Relaxed structures from a DFT study of the Ga vacancy at the threading screw (c-type) dislocation in GaN (P63mc)

They can include metastable forms and reference structures, such as a clean host or a free molecule. Learned potentials proposed many of the starting structures, and made any amorphous part.

The defect in the dipole's cell (Ga335N336, charge +1), relaxed in r2SCAN:
671
Lattice="17.5781 -19.2567 2.5678 20.6375 19.2567 -2.5087 0 0 10.3674" pbc="T T T"
N 15.355 13.317 -1.368
N 16.956 10.54 -1.328
N 23.309 10.555 -1.302
N 24.879 13.332 -1.29
N 20.131 10.551 -1.237
N 18.518 13.322 -1.171
N 21.7 13.326 -1.152
N 23.263 16.097 -0.984
Ga 13.756 8.689 -0.911
Ga 26.526 8.728 -0.891
N 20.075 16.091 -0.93
Ga 15.337 11.46 -0.788
Ga 15.36 5.94 -0.661
Ga 24.96 5.955 -0.688
Ga 16.946 8.701 -0.68
Ga 23.339 8.716 -0.67
Ga 24.918 11.478 -0.732
Ga 20.143 8.711 -0.598
Ga 18.527 11.462 -0.608
Ga 21.724 11.468 -0.593
Ga 18.563 5.954 -0.515
Ga 21.763 5.96 -0.522
Ga 16.909 14.217 -0.548
Ga 23.302 14.225 -0.505
Ga 23.398 3.208 -0.368
Ga 20.104 14.216 -0.447
Ga 16.983 3.203 -0.336
Ga 20.19 3.209 -0.294
N 4.228 3.231 -0.244
Ga 18.479 16.962 -0.218
Ga 21.673 16.967 -0.214
Ga 12.206 0.458 0.015
Ga 15.411 0.463 -0.017
Ga 18.619 0.462 -0.011
Ga 21.84 0.466 -0.018
N 32.756 3.213 0.024
N 7.485 3.22 0.061
N 9.259 0.383 0.234
Ga 2.607 2.283 0.24
Ga 23.433 -2.271 0.361
Ga 5.814 2.281 0.357
Ga 34.404 2.262 0.412
N 28.35 -3.176 0.524
Ga 13.835 -2.281 0.476
N 9.052 5.938 0.503
N 31.225 5.986 0.48
Ga 26.653 -2.28 0.591
N 29.548 3.281 0.648
Ga 31.194 2.302 0.709
N 10.623 8.692 0.701
N 29.654 8.745 0.734
Ga 24.999 -5.028 0.783
N 8.942 -3.139 0.774
N 10.742 3.204 0.806
N 7.42 -5.919 0.918
Ga 12.244 -5.016 0.904
Ga 10.632 -2.24 0.934
Ga 9.048 2.379 0.87
Ga 7.39 5.022 0.874
Ga 32.856 5.028 0.863
N 28.064 5.991 0.927
N 12.23 5.934 0.972
N 13.798 8.689 1.046
Ga 10.649 -7.761 1.139
Ga 26.575 -7.793 1.086
N 26.483 8.742 1.064
Ga 28.171 -5.008 1.205
N 31.321 -3.121 1.204
Ga 8.987 7.765 1.152
N 15.384 11.446 1.169
N 24.89 11.502 1.223
N 5.795 -3.159 1.316
N 26.533 3.164 1.32
Ga 29.707 5.07 1.327
N 15.387 5.912 1.297
N 24.923 5.948 1.267
N 16.97 8.686 1.276
N 23.32 8.718 1.284
N 18.545 11.467 1.347
Ga 9.056 -4.977 1.36
N 13.817 3.129 1.433
Ga 10.587 5.014 1.39
N 18.572 5.926 1.441
N 21.755 5.937 1.434
N 20.146 8.703 1.357
N 21.718 11.481 1.361
N 16.953 14.233 1.409
Ga 7.472 -7.763 1.496
Ga 29.741 -7.803 1.462
Ga 12.168 7.774 1.54
Ga 28.113 7.827 1.543
N 20.117 14.24 1.508
N 23.29 14.256 1.451
N 34.468 -3.155 1.555
N 16.999 3.157 1.622
N 23.38 3.166 1.591
Ga 31.307 -5.017 1.697
Ga 29.736 -2.176 1.7
N 7.152 -0.366 1.665
N 28.347 0.356 1.666
N 20.191 3.167 1.663
Ga 13.756 10.524 1.659
Ga 26.516 10.578 1.714
N 18.516 16.997 1.738
N 21.684 17.002 1.741
Ga 5.862 -5.026 1.784
N 4.139 -0.389 1.811
Ga 28.162 2.303 1.784
Ga 26.549 5.055 1.791
Ga 15.354 7.773 1.842
Ga 24.937 7.809 1.84
Ga 7.382 -2.249 1.888
N 0.981 -0.406 1.865
N 32.791 -0.354 1.898
N 36.003 -0.403 1.941
N 15.436 0.389 1.94
N 18.626 0.41 1.946
N 21.829 0.41 1.942
N 25.044 0.391 1.888
Ga 13.764 5.019 1.865
Ga 16.945 10.525 1.903
Ga 23.328 10.56 1.926
Ga 15.352 13.254 1.866
Ga 24.914 13.325 1.937
N 12.261 0.285 1.97
Ga 12.241 2.214 2.049
Ga 18.551 7.785 1.996
Ga 21.746 7.798 1.996
Ga 20.134 10.545 1.993
Ga 16.967 5.033 2.091
Ga 23.361 5.047 2.067
Ga 18.524 13.289 2.058
Ga 21.717 13.304 2.076
Ga 4.226 -2.278 2.191
N 20.232 -2.333 2.246
Ga 32.866 -2.278 2.195
N 2.598 2.348 2.196
Ga 24.981 2.294 2.242
Ga 20.166 5.042 2.151
Ga 23.299 16.061 2.243
N 15.349 -16.043 2.324
N 18.576 -16.034 2.262
N 17.034 -2.339 2.269
N 23.44 -2.337 2.319
N 29.481 -0.262 2.329
Ga 8.8 0.341 2.311
Ga 15.401 2.282 2.308
N 5.792 2.377 2.307
Ga 20.101 16.044 2.298
N 13.846 -2.361 2.428
Ga 18.592 2.292 2.382
Ga 21.787 2.296 2.369
N 34.407 2.343 2.372
N 16.983 -13.298 2.509
N 20.198 -13.294 2.515
N 18.623 -5.074 2.477
N 21.823 -5.071 2.524
N 18.602 -10.555 2.607
N 17.011 -7.815 2.627
N 20.215 -7.813 2.613
N 15.425 -5.079 2.579
N 26.675 -2.378 2.565
Ga 26.612 -0.469 2.634
Ga 2.572 0.459 2.596
Ga 5.7 0.471 2.587
N 13.772 -13.295 2.66
N 23.418 -13.3 2.694
N 15.396 -10.555 2.685
N 21.812 -10.556 2.684
N 25.02 -5.065 2.737
Ga 13.859 -0.459 2.746
Ga 17.031 -0.455 2.688
Ga 20.219 -0.452 2.681
Ga 23.416 -0.448 2.684
Ga 34.43 0.445 2.719
Ga 37.613 0.451 2.681
Ga 31.327 0.566 2.746
N 31.2 2.447 2.677
Ga 16.977 -16.98 2.817
N 13.813 -7.811 2.793
N 23.417 -7.811 2.754
N 8.962 2.268 2.827
N 7.419 5.053 2.828
N 32.838 5.082 2.819
N 25.017 -10.562 2.918
N 12.199 -10.528 2.91
N 12.233 -5.086 2.857
N 10.679 -2.42 2.894
N 26.607 -7.81 3.041
Ga 18.631 -3.204 2.966
Ga 21.819 -3.199 2.996
Ga 4.189 3.206 2.981
Ga 15.398 -14.233 3.135
Ga 18.592 -14.229 3.066
N 10.607 -7.762 3.096
Ga 15.454 -3.208 3.06
Ga 10.719 -0.533 3.103
N 9.032 7.756 3.111
Ga 21.783 -14.229 3.151
Ga 17.009 -11.476 3.239
Ga 20.196 -11.474 3.241
Ga 17.032 -5.962 3.198
Ga 20.214 -5.958 3.174
N 28.212 -5.069 3.162
Ga 25.016 -3.185 3.164
Ga 15.429 -8.719 3.339
Ga 18.613 -8.718 3.254
Ga 21.797 -8.717 3.321
Ga 23.396 -5.956 3.304
N 9.004 -4.985 3.321
Ga 7.372 3.172 3.273
Ga 32.864 3.212 3.261
N 29.638 5.049 3.287
Ga 13.822 -11.468 3.389
Ga 23.382 -11.479 3.403
N 29.786 -7.808 3.419
Ga 13.856 -5.968 3.38
Ga 12.305 -3.235 3.36
N 10.632 4.964 3.352
Ga 24.977 -8.725 3.539
N 7.426 -7.746 3.454
N 12.209 7.744 3.499
N 28.069 7.807 3.5
Ga 12.239 -8.693 3.569
Ga 26.564 -5.969 3.611
N 13.788 10.521 3.616
Ga 10.651 -11.445 3.682
Ga 10.652 -5.923 3.723
N 31.4 -5.077 3.655
N 5.831 -4.976 3.743
Ga 28.184 -3.26 3.748
N 29.912 -2.422 3.661
Ga 8.98 5.913 3.727
Ga 31.297 5.97 3.708
N 26.48 10.572 3.67
N 7.416 -2.17 3.847
N 28.018 2.268 3.765
N 13.808 4.98 3.823
N 26.485 5.041 3.753
N 15.383 7.758 3.798
N 24.902 7.799 3.797
N 15.348 13.307 3.823
Ga 9.06 -8.679 3.899
Ga 28.151 -8.73 3.879
Ga 29.709 3.234 3.889
Ga 10.574 8.684 3.928
N 16.955 10.538 3.858
N 20.129 10.553 3.948
N 23.305 10.563 3.882
N 24.878 13.335 3.895
Ga 9.072 -3.158 3.978
N 12.252 2.174 3.994
Ga 10.571 3.13 3.998
N 16.984 5.006 4.046
N 23.332 5.022 4.024
N 18.558 7.776 3.951
N 21.732 7.787 3.951
Ga 29.703 8.737 3.963
N 18.517 13.321 4.014
N 21.698 13.329 4.032
Ga 29.746 -5.985 4.058
Ga 7.469 -5.92 4.144
N 32.956 -2.252 4.148
N 4.233 -2.232 4.147
N 20.161 5.018 4.106
N 24.93 2.255 4.203
Ga 12.162 5.921 4.199
Ga 28.119 5.991 4.157
N 23.261 16.099 4.201
N 15.403 2.243 4.263
N 18.588 2.259 4.338
N 21.767 2.262 4.326
Ga 13.754 8.688 4.274
Ga 26.521 8.739 4.294
N 20.072 16.092 4.256
Ga 15.334 11.453 4.403
Ga 31.391 -3.329 4.466
Ga 5.88 -3.17 4.54
Ga 29.861 -0.694 4.453
N 5.831 0.53 4.521
Ga 15.357 5.941 4.523
Ga 24.934 5.989 4.5
Ga 16.944 8.701 4.506
Ga 23.331 8.727 4.515
Ga 24.915 11.483 4.453
N 17.004 -0.49 4.644
N 20.201 -0.486 4.638
N 23.378 -0.492 4.645
N 26.515 -0.524 4.586
N 2.616 0.497 4.551
N 37.635 0.487 4.638
Ga 26.515 3.289 4.556
Ga 20.139 8.714 4.587
Ga 18.524 11.462 4.578
Ga 21.72 11.473 4.592
Ga 16.904 14.214 4.639
N 13.791 -0.506 4.704
N 31.354 0.474 4.672
N 34.457 0.476 4.68
Ga 13.758 3.192 4.655
Ga 18.557 5.957 4.67
Ga 21.751 5.968 4.663
Ga 20.101 14.218 4.739
Ga 23.3 14.227 4.68
N 16.976 -16.92 4.773
Ga 34.498 -3.226 4.779
Ga 16.976 3.205 4.847
Ga 23.36 3.225 4.818
N 18.615 -3.228 4.922
Ga 7.496 -0.402 4.903
Ga 27.83 0.737 4.888
N 4.235 3.234 4.939
Ga 20.174 3.214 4.891
N 18.591 -14.181 5.021
N 15.404 -3.229 5.017
N 21.819 -3.229 4.953
Ga 4.236 -0.449 5.044
Ga 18.468 16.959 4.973
Ga 21.668 16.967 4.972
N 15.389 -14.184 5.09
N 21.792 -14.173 5.105
N 20.218 -5.969 5.129
N 25.023 -3.229 5.125
Ga 1.027 -0.461 5.095
N 10.464 -0.404 5.086
Ga 24.94 0.479 5.133
N 16.999 -11.447 5.193
N 20.203 -11.445 5.195
N 18.61 -8.708 5.207
N 17.011 -5.967 5.152
Ga 32.886 -0.513 5.161
Ga 36.056 -0.477 5.179
Ga 12.204 0.459 5.199
Ga 15.404 0.463 5.168
Ga 18.6 0.464 5.174
Ga 21.785 0.471 5.173
N 7.489 3.222 5.245
N 32.8 3.206 5.218
N 13.798 -11.441 5.345
N 15.404 -8.704 5.294
N 21.815 -8.712 5.275
N 13.799 -5.957 5.337
N 23.423 -5.974 5.261
N 12.17 -3.199 5.324
N 23.408 -11.458 5.358
N 9.26 0.385 5.418
Ga 2.617 2.284 5.424
Ga 15.395 -16.061 5.547
Ga 18.582 -16.055 5.488
N 12.197 -8.692 5.526
N 25.015 -8.732 5.496
Ga 17.02 -2.285 5.498
Ga 20.209 -2.284 5.474
Ga 23.391 -2.282 5.547
Ga 5.819 2.282 5.541
N 10.606 -11.448 5.639
N 26.613 -5.983 5.57
Ga 34.452 2.26 5.595
Ga 17.002 -13.305 5.738
Ga 20.186 -13.303 5.743
N 10.587 -5.925 5.683
Ga 18.617 -5.037 5.707
N 28.207 -3.24 5.689
Ga 13.832 -2.281 5.66
N 9.054 5.941 5.688
N 31.238 5.972 5.663
Ga 18.604 -10.549 5.837
N 28.197 -8.741 5.836
Ga 20.205 -7.794 5.843
Ga 15.431 -5.035 5.809
Ga 21.801 -5.039 5.754
Ga 26.552 -2.305 5.823
N 29.635 3.186 5.84
Ga 13.827 -13.296 5.89
Ga 23.372 -13.312 5.92
Ga 21.79 -10.553 5.913
Ga 15.421 -10.545 5.915
N 9.016 -8.687 5.856
Ga 17.019 -7.792 5.857
Ga 31.297 2.182 5.912
N 10.624 8.7 5.885
N 29.658 8.737 5.919
Ga 13.834 -7.784 6.023
Ga 23.39 -7.8 5.983
N 29.778 -5.969 6.015
Ga 24.977 -5.041 5.963
N 8.941 -3.138 5.958
N 10.743 3.206 5.99
Ga 32.87 5.013 6.047
Ga 24.977 -10.569 6.146
Ga 12.24 -10.531 6.139
N 7.419 -5.916 6.102
Ga 12.243 -5.015 6.088
Ga 10.631 -2.24 6.119
Ga 9.051 2.381 6.056
Ga 7.392 5.024 6.059
N 28.082 5.962 6.109
N 12.231 5.938 6.156
N 13.797 8.701 6.23
N 26.49 8.732 6.25
Ga 10.648 -7.758 6.323
Ga 26.562 -7.806 6.272
Ga 8.989 7.77 6.336
Ga 28.128 -5.046 6.403
N 31.33 -3.175 6.388
N 15.368 11.481 6.358
N 24.891 11.499 6.408
Ga 9.056 -4.976 6.544
N 5.794 -3.157 6.501
N 29.438 -0.307 6.46
N 26.558 3.159 6.513
Ga 29.731 5.026 6.489
N 15.387 5.918 6.481
N 24.932 5.944 6.456
N 16.965 8.7 6.461
N 20.144 8.708 6.542
N 23.322 8.717 6.47
N 18.538 11.479 6.532
N 21.715 11.484 6.546
Ga 29.735 -7.807 6.645
N 13.817 3.131 6.617
Ga 10.589 5.016 6.574
N 18.571 5.931 6.626
N 21.756 5.939 6.619
N 16.931 14.26 6.592
N 23.285 14.257 6.636
Ga 7.471 -7.759 6.68
N 34.463 -3.16 6.739
Ga 12.169 7.78 6.724
Ga 28.121 7.809 6.726
N 20.104 14.247 6.693
Ga 29.644 -2.305 6.771
N 7.152 -0.365 6.85
N 28.136 0.358 6.768
N 16.999 3.159 6.806
N 20.191 3.169 6.848
N 23.382 3.167 6.775
Ga 13.751 10.54 6.844
Ga 31.295 -5.044 6.915
Ga 26.517 10.572 6.898
N 18.472 17.004 6.926
N 21.666 17.004 6.927
Ga 5.861 -5.024 6.968
N 4.138 -0.388 6.996
Ga 28.21 2.305 7.028
Ga 13.764 5.021 7.049
Ga 26.56 5.052 6.997
Ga 15.352 7.78 7.026
Ga 24.939 7.807 7.028
Ga 15.312 13.311 7.046
Ga 7.381 -2.248 7.073
N 0.976 -0.406 7.053
N 32.732 -0.389 7.135
N 35.987 -0.407 7.14
N 15.435 0.39 7.125
N 18.624 0.411 7.132
N 21.826 0.412 7.132
N 25.046 0.391 7.093
Ga 16.933 10.544 7.086
Ga 23.326 10.561 7.111
Ga 24.911 13.325 7.121
N 12.261 0.286 7.155
Ga 12.242 2.216 7.234
Ga 18.548 7.792 7.18
Ga 21.745 7.8 7.181
Ga 20.128 10.552 7.177
Ga 18.504 13.305 7.241
Ga 16.967 5.036 7.275
Ga 20.166 5.044 7.336
Ga 23.363 5.047 7.254
Ga 21.708 13.309 7.26
N 18.591 -16.029 7.445
Ga 4.224 -2.277 7.376
N 20.224 -2.331 7.431
Ga 32.841 -2.306 7.394
N 2.599 2.348 7.381
Ga 24.988 2.295 7.432
Ga 23.287 16.064 7.426
N 15.379 -16.034 7.504
N 17.03 -2.338 7.453
N 23.421 -2.333 7.503
Ga 8.8 0.342 7.496
Ga 15.401 2.283 7.493
N 5.794 2.378 7.491
Ga 20.073 16.055 7.481
N 13.844 -2.361 7.612
Ga 18.593 2.293 7.567
Ga 21.791 2.297 7.558
N 34.416 2.322 7.551
N 16.99 -13.294 7.693
N 20.203 -13.292 7.699
N 18.621 -5.074 7.661
N 21.819 -5.07 7.709
N 13.782 -13.294 7.847
N 18.604 -10.554 7.791
N 17.011 -7.815 7.811
N 20.215 -7.813 7.797
N 15.424 -5.079 7.763
N 26.612 -2.332 7.77
Ga 2.568 0.459 7.782
Ga 5.699 0.472 7.772
N 23.421 -13.297 7.878
N 15.398 -10.554 7.87
N 21.814 -10.554 7.868
N 23.417 -7.809 7.938
N 25.012 -5.058 7.918
Ga 13.859 -0.459 7.931
Ga 17.03 -0.455 7.873
Ga 20.221 -0.451 7.869
Ga 23.427 -0.444 7.882
Ga 26.65 -0.436 7.924
Ga 34.369 0.427 7.912
Ga 37.597 0.448 7.87
N 31.217 2.242 7.884
Ga 16.999 -16.978 8.001
N 13.813 -7.812 7.977
N 12.232 -5.087 8.041
Ga 31.066 0.314 8.035
N 8.963 2.269 8.012
N 32.827 5.032 8.002
N 7.42 5.055 8.012
N 25.019 -10.556 8.103
N 12.2 -10.532 8.095
N 10.677 -2.421 8.079
N 26.608 -7.793 8.229
Ga 15.452 -3.208 8.244
Ga 18.628 -3.204 8.151
Ga 21.812 -3.197 8.183
Ga 4.189 3.207 8.165
Ga 15.409 -14.23 8.32
Ga 18.598 -14.226 8.251
Ga 21.787 -14.226 8.335
N 10.607 -7.765 8.281
Ga 10.718 -0.533 8.287
N 9.035 7.759 8.294
Ga 17.011 -11.474 8.423
Ga 20.198 -11.472 8.425
Ga 18.613 -8.717 8.438
Ga 17.031 -5.962 8.382
Ga 20.213 -5.958 8.359
N 28.196 -5.013 8.362
Ga 24.995 -3.182 8.359
Ga 32.84 3.141 8.424
N 29.658 5.025 8.448
Ga 15.429 -8.719 8.524
Ga 21.798 -8.716 8.505
Ga 23.394 -5.954 8.489
N 9.002 -4.986 8.506
Ga 12.303 -3.235 8.544
Ga 7.372 3.173 8.457
N 10.633 4.966 8.536
Ga 13.824 -11.47 8.575
Ga 23.384 -11.475 8.588
N 29.781 -7.785 8.602
N 7.427 -7.749 8.638
Ga 13.855 -5.969 8.564
Ga 24.98 -8.717 8.724
N 29.785 -2.141 8.656
N 12.211 7.745 8.682
N 28.075 7.788 8.682
Ga 12.238 -8.696 8.752
Ga 26.564 -5.944 8.802
N 13.792 10.522 8.799
Ga 10.653 -11.456 8.866
Ga 10.651 -5.924 8.907
N 5.829 -4.976 8.927
N 31.348 -4.982 8.865
Ga 28.212 -3.152 8.907
Ga 8.981 5.915 8.911
Ga 31.3 5.955 8.888
N 26.483 10.564 8.853
N 7.413 -2.171 9.032
N 28.131 2.13 8.965
N 13.81 4.98 9.007
N 26.518 4.981 8.951
N 15.386 7.758 8.982
N 24.913 7.777 8.983
Ga 9.06 -8.684 9.083
Ga 28.152 -8.719 9.062
Ga 29.722 3.212 9.05
N 18.561 7.775 9.134
N 21.737 7.781 9.135
Ga 10.577 8.687 9.111
Ga 29.704 8.728 9.145
Ga 29.728 -5.955 9.243
Ga 9.07 -3.159 9.162
N 12.254 2.175 9.179
Ga 10.573 3.131 9.182
N 16.988 5.004 9.23
N 23.345 5.009 9.208
Ga 7.467 -5.921 9.328
N 4.225 -2.233 9.332
N 32.869 -2.216 9.346
N 20.168 5.014 9.29
Ga 28.131 5.968 9.34
N 15.408 2.243 9.447
N 24.972 2.241 9.382
Ga 12.164 5.921 9.382
N 18.599 2.258 9.522
N 21.79 2.259 9.512
Ga 31.189 -3.137 9.591
Ga 5.874 -3.17 9.724
N 2.597 0.494 9.736
N 5.823 0.529 9.705
Ga 26.62 3.172 9.723
N 17.016 -0.489 9.829
N 20.234 -0.482 9.825
N 23.473 -0.479 9.838
N 37.584 0.483 9.826
Ga 13.761 3.192 9.838
N 13.795 -0.505 9.888
N 26.803 -0.449 9.874
N 34.31 0.479 9.867
N 16.978 -16.923 9.958
Ga 34.431 -3.194 9.965
Ga 28.618 0.394 10.036
N 30.796 0.442 10.034
N 18.627 -3.225 10.107
N 21.847 -3.219 10.14
Ga 7.492 -0.402 10.087
N 18.591 -14.182 10.205
N 15.409 -3.228 10.201
Ga 4.225 -0.448 10.227
N 15.388 -14.194 10.276
N 21.793 -14.172 10.289
N 17.014 -5.967 10.337
N 20.227 -5.965 10.314
N 25.077 -3.213 10.32
Ga 0.997 -0.459 10.276
Ga 32.642 -0.462 10.317
Ga 35.97 -0.465 10.349
N 10.464 -0.404 10.27
Ga 25.109 0.471 10.294
N 16.999 -11.449 10.378
N 20.205 -11.444 10.379
N 18.612 -8.707 10.392
N 23.439 -5.964 10.447
N 13.794 -11.457 10.53
N 23.411 -11.455 10.542
N 15.403 -8.709 10.479
N 21.82 -8.708 10.46
N 13.8 -5.958 10.52
N 12.172 -3.199 10.508
Ga 15.39 -16.072 10.733
Ga 18.581 -16.057 10.672
N 12.198 -8.696 10.709
N 25.024 -8.723 10.681
Ga 17.028 -2.284 10.681
Ga 20.227 -2.282 10.658
N 10.61 -11.46 10.822
N 26.641 -5.959 10.76
Ga 16.999 -13.309 10.921
Ga 20.185 -13.302 10.927
N 10.588 -5.927 10.867
Ga 18.622 -5.036 10.89
Ga 21.814 -5.033 10.937
Ga 18.603 -10.549 11.02
N 9.017 -8.693 11.04
N 28.204 -8.737 11.019
Ga 17.02 -7.793 11.041
Ga 20.208 -7.792 11.027
Ga 15.433 -5.035 10.993
Ga 13.815 -13.319 11.069
Ga 23.373 -13.31 11.103
Ga 15.418 -10.552 11.098
Ga 21.792 -10.55 11.097
Ga 13.834 -7.785 11.207
Ga 23.396 -7.794 11.166
N 29.797 -5.969 11.198
Ga 24.981 -10.563 11.329
Ga 12.24 -10.537 11.322
